Relaxed structures: PbIrF6

In PbIrF6, every Pb atom was replaced by Ge or Sn. Each began in the structure of PbIrF6, and the atoms and the lattice relaxed within its symmetry.

PbIrF6 (R-3), spin-polarized, relaxed in PBEsol (VASP):
{"group": "R-3", "cell": {"a": 5.36, "c": 15.35}, "sites": [["F", "18f", 0.0258, 0.3056, 0.425], ["Ir", "3b", 0, 0, 0.5], ["Pb", "3a", 0, 0, 0]]}

GeIrF6 (R-3), relaxed in r2SCAN (VASP):
{"group": "R-3", "cell": {"a": 5.06, "c": 13.882}, "sites": [["F", "18f", 0.0221, 0.3101, 0.0775], ["Ge", "3a", 0, 0, 0], ["Ir", "3b", 0, 0, 0.5]]}

GeIrF6 (R-3), relaxed in PBEsol (VASP):
{"group": "R-3", "cell": {"a": 5.115, "c": 14.207}, "sites": [["F", "18f", 0.0051, 0.6901, 0.5811], ["Ge", "3a", 0, 0, 0], ["Ir", "3b", 0, 0, 0.5]]}

SnIrF6 (R-3), relaxed in PBEsol (VASP):
{"group": "R-3", "cell": {"a": 5.221, "c": 14.941}, "sites": [["F", "18f", 0.0139, 0.3104, 0.422], ["Ir", "3b", 0, 0, 0.5], ["Sn", "3a", 0, 0, 0]]}

SnIrF6 (R-3), held on the lattice of PbIrF6, spin-polarized, relaxed in r2SCAN (VASP):
{"group": "R-3", "cell": {"a": 5.295, "c": 15.436}, "sites": [["F", "18f", 0.0145, 0.3832, 0.2475], ["Ir", "3b", 0, 0, 0.5], ["Sn", "3a", 0, 0, 0]]}

SnIrF6 (R-3), held on the lattice of PbIrF6, spin-polarized, relaxed in PBEsol (VASP):
{"group": "R-3", "cell": {"a": 5.36, "c": 15.35}, "sites": [["F", "18f", 0.0053, 0.2973, 0.5759], ["Ir", "3b", 0, 0, 0.5], ["Sn", "3a", 0, 0, 0]]}
